Relaxed surfaces of Ru2InAlGa4 (Pnnm)

Miller indices refer to the conventional cell with roughly a = 6.6 Å, b = 6.6 Å, c = 6.8 Å. A slab's termination, or an adsorbate's site, needn't be the most stable one. Unless it was free, the lattice is the bulk crystal's, which may come from another functional.

A (111) slab (6 Al, 24 Ga, 6 In and 12 Ru atoms), relaxed in r2SCAN with the first 16 atoms held:
48
Lattice="9.2808 0 0 -4.6369 8.1862 0 0 0 25.1763" pbc="T T F"
Ga 2.727 3.348 11.033
Ga 4.107 0.822 11.094
Ru 1.544 1.094 11.354
Ga 4.111 7.973 11.807
Ru 3.097 5.623 11.988
Al 0 2.778 12.07
In -2.318 6.871 12.07
Ru 1.547 8.119 12.153
Ga 0.533 5.769 12.334
Ru -1.544 4.462 12.787
Ga 5.173 4.733 13.046
Ga 6.553 2.208 13.108
Ga 1.913 1.173 13.82
Al 4.64 0 13.982
In 2.322 4.093 13.982
Ga 2.731 7.014 14.143
Ga 7.32 0.867 7.435
Ga 4.174 6.373 7.647
Ru 1.738 6.768 7.6
In 2.163 4.073 7.863
Ga -0.433 5.477 7.861
Al 4.566 0.131 8.129
Ga 5.144 3.125 8.173
Ru -1.543 3.147 8.277
Ru -3.021 5.425 8.453
Ru 3.147 1.873 9.025
Ga 0.535 2.134 9.228
Ga -2.677 7.778 9.191
Ga 1.967 6.706 9.982
In 6.87 1.539 10.186
Al 4.68 5.4 10.218
Ga -1.793 4.422 10.366
Ga -0.562 3.25 14.702
Ga -1.896 5.93 14.808
Ru 6.226 3.673 15.179
Ga 4.135 2.373 15.776
Ru -1.582 8.171 15.829
Ga 0.406 0.229 15.906
Ru 1.471 2.625 15.992
Al 4.852 5.412 16.135
In 7.01 1.443 16.431
Ru 3.077 7.05 16.552
Ga 0.592 7.312 16.674
Ga 2.182 4.821 16.85
Al -0.397 3.807 17.162
Ga -1.851 5.862 17.426
Ga 2.13 1.174 17.882
In 5.23 7.136 18.502

A (111) slab (12 Al, 48 Ga, 12 In and 24 Ru atoms), relaxed in r2SCAN:
96
Lattice="9.4082 0 0 -0.2602 16.1507 0 0 0 25.8885" pbc="T T F"
In 2.414 1.282 7.222
Ga 4.798 0.129 7.538
Al 7.059 1.247 7.468
Ga -0.096 9.244 7.96
Ga 6.331 4.156 8.234
Ga 1.353 11.991 8.275
Ga 3.218 4.177 8.43
Ru 4.799 6.031 8.478
Ga 7.973 11.94 8.454
Ru -0.061 14.043 8.484
In 6.787 14.647 8.646
Ga 0.074 0.467 8.705
In 2.312 7.048 8.696
Ga 4.766 8.579 8.771
Al 2.176 14.759 8.927
Al 7.013 6.895 8.953
Ru 8.054 2.628 9.119
Ga 4.483 12.799 9.128
Ga -0.01 4.868 9.168
Ru 3.207 10.61 9.16
Ru 1.419 2.738 9.264
Ru 5.991 10.762 9.304
Ru 9.256 7.337 9.724
Ru 4.387 15.27 9.789
Ga 6.213 1.228 10.125
Ga 3.26 1.291 10.132
Ga 1.419 9.359 10.238
Ga 7.772 9.369 10.201
Ga 4.618 5.857 10.865
Ga 9.181 13.888 10.87
Al 2.186 4.124 11.045
In 7.089 4.143 11.04
In 2.276 12.209 11.035
Al 6.742 12.194 11.031
Ga 4.479 10.218 11.242
Ga 9.335 2.199 11.261
Ga 1.336 6.784 11.771
Ga 5.919 14.849 11.791
Ga 7.865 6.853 11.878
Ga 3.006 14.918 11.913
Ru 4.777 0.866 12.185
Ru -0.064 8.927 12.216
Ga 4.656 3.333 12.623
Ga -0.174 11.384 12.631
In 2.287 1.369 12.944
Al 6.991 1.369 12.944
Ru 3.093 5.349 12.864
Al 2.157 9.444 12.944
In 6.861 9.444 12.944
Ru 7.658 13.397 12.874
Ru 6.064 5.492 13.015
Ru 1.221 13.54 13.025
Ga 4.488 7.505 13.258
Ga 9.066 15.555 13.266
Ru 9.205 1.872 13.703
Ru 4.377 9.962 13.673
Ga 1.308 3.971 13.976
Ga 5.857 12.036 14.01
Ga 7.803 4.04 14.097
Ga 2.978 12.105 14.118
Ga 4.648 0.539 14.628
Ga 9.243 8.671 14.646
In 6.633 14.746 14.849
Al 2.128 14.765 14.843
In 2.038 6.68 14.854
Al 6.98 6.695 14.857
Ga 4.541 5.001 15.019
Ga 9.105 13.032 15.023
Ga 2.895 9.53 15.65
Ga 5.95 9.52 15.687
Ga 1.314 1.447 15.757
Ga 7.769 1.51 15.764
Ru 9.335 3.618 16.099
Ru 4.466 11.552 16.164
Ru 3.155 0.001 16.625
Ru 7.731 8.126 16.584
Ru 1.107 8.279 16.729
Ga 4.324 14.021 16.72
Ru 5.928 0.11 16.769
Ga 9.239 6.09 16.761
Al 6.709 11.994 16.935
Al 2.138 4.13 16.962
Ga 8.956 10.309 17.117
Ga 4.5 2.271 17.184
In 6.935 4.242 17.242
In 2.002 11.841 17.193
Ru 4.375 4.846 17.405
Ga 5.749 6.949 17.435
Ru 8.923 12.858 17.41
Ga 1.096 14.712 17.459
Ga 2.961 6.898 17.613
Ga 7.391 14.733 17.654
Ga 4.409 9.645 17.928
Al 6.923 1.491 18.421
Ga 9.184 2.609 18.351
In 2.16 1.456 18.667

A (001) slab (4 Al, 16 Ga, 4 In and 8 Ru atoms), relaxed in r2SCAN with the first 16 atoms held:
32
Lattice="6.56 0 0 0 6.744 0 0 0 25.9964" pbc="T T F"
In 3.28 0 10.492
Ru 2.184 2.39 10.492
Al 0 3.372 10.492
Ru 4.376 4.354 10.492
Ga 4.256 2.314 12.046
Ga 2.304 4.43 12.046
Ga 0.976 1.058 12.221
Ga 5.584 5.686 12.221
Al 3.28 0 13.775
Ru 5.464 0.982 13.775
In 0 3.372 13.775
Ru 1.096 5.762 13.775
Ga 0.976 1.058 15.329
Ga 5.584 5.686 15.329
Ga 4.256 2.314 15.504
Ga 2.304 4.43 15.504
In 0 3.372 6.91
Al 3.28 0 7.235
Ru 5.598 0.857 7.344
Ru 0.962 5.887 7.344
Ga 1.014 1.141 8.784
Ga 4.269 2.348 8.813
Ga 2.291 4.396 8.813
Ga 5.546 5.603 8.784
Al 0 3.372 16.922
Ru 2.202 2.327 17.073
Ru 4.358 4.417 17.073
In 3.28 0 17.554
Ga 0.366 1.17 18.353
Ga 4.473 2.374 18.442
Ga 2.087 4.37 18.442
Ga 6.194 5.574 18.353

A (101) slab (12 Al, 48 Ga, 12 In and 24 Ru atoms), relaxed in r2SCAN with the first 40 atoms held:
96
Lattice="9.4117 0 0 0 13.12 0 0 0 28.5325" pbc="T T F"
Ga 6.67 4.256 11.914
Ga 1.964 5.584 11.914
Ga 6.67 10.816 11.914
Ga 1.964 12.144 11.914
In 4.706 0 12.415
In 0 3.28 12.415
In 4.706 6.56 12.415
In 0 9.84 12.415
Ga 7.448 0.976 12.916
Ga 2.742 2.304 12.916
Ga 7.448 7.536 12.916
Ga 2.742 8.864 12.916
Ru 1.713 4.376 14.083
Ru 6.419 5.464 14.083
Ru 1.713 10.936 14.083
Ru 6.419 12.024 14.083
Ga 4.258 4.256 14.392
Ga 8.964 5.584 14.392
Ga 4.258 10.816 14.392
Ga 8.964 12.144 14.392
Al 2.416 0 14.767
Al 7.122 3.28 14.767
Al 2.416 6.56 14.767
Al 7.122 9.84 14.767
Ga 5.28 0.976 15.143
Ga 0.575 2.304 15.143
Ga 5.28 7.536 15.143
Ga 0.575 8.864 15.143
Ru 7.825 1.096 15.452
Ru 3.12 2.184 15.452
Ru 7.825 7.656 15.452
Ru 3.12 8.744 15.452
Ga 2.09 4.256 16.618
Ga 6.796 5.584 16.618
Ga 2.09 10.816 16.618
Ga 6.796 12.144 16.618
In 0.127 0 17.119
In 4.832 3.28 17.119
In 0.127 6.56 17.119
In 4.832 9.84 17.119
In 4.435 3.449 7.64
In 9.141 6.391 7.64
Ga 1.673 3.426 7.771
Ga 6.379 6.414 7.771
In 4.13 9.911 7.841
In 8.836 13.049 7.841
Ga 7.519 2.301 8.233
Ga 2.813 7.539 8.233
Ga 2.176 1.061 8.325
Ga 6.882 8.779 8.325
Ru 6.412 4.384 9.263
Ru 1.706 5.456 9.263
Ru 6.209 10.878 9.438
Ru 1.503 12.082 9.438
Ga 8.793 10.736 9.565
Ga 4.087 12.224 9.565
Ga 8.948 4.196 9.671
Ga 4.242 5.644 9.671
Al 6.85 0.005 10.036
Al 2.144 9.835 10.036
Ga 5.187 2.319 10.363
Al 2.404 3.384 10.355
Al 7.11 6.456 10.355
Ga 0.481 7.521 10.363
Ga 0.403 0.953 10.514
Ga 5.109 8.887 10.514
Ru 3.02 1.144 10.757
Ru 7.679 2.198 10.789
Ru 2.973 7.642 10.789
Ru 7.726 8.696 10.757
Ga 2.855 1.003 17.612
Ga 7.598 2.243 17.556
Ga 2.893 7.597 17.556
Ga 7.561 8.837 17.612
Ru 6.662 4.303 18.766
Ru 1.956 5.537 18.766
Ru 6.567 10.981 18.765
Ru 1.861 11.979 18.765
Ga 9.164 10.761 19.098
Ga 4.458 12.199 19.098
Ga 9.225 4.381 19.221
Ga 4.519 5.459 19.221
Al 7.171 0.021 19.658
Al 2.47 3.36 19.65
Al 7.176 6.48 19.65
Al 2.465 9.819 19.658
Ga 0.697 1.082 19.906
Ru 7.935 2.264 19.893
Ru 3.229 7.576 19.893
Ga 5.402 8.758 19.906
Ru 3.288 1.153 19.992
Ru 7.994 8.687 19.992
Ga 5.375 2.433 20.062
Ga 0.669 7.407 20.062
Ga 7.169 10.616 21.194
Ga 2.463 12.344 21.194
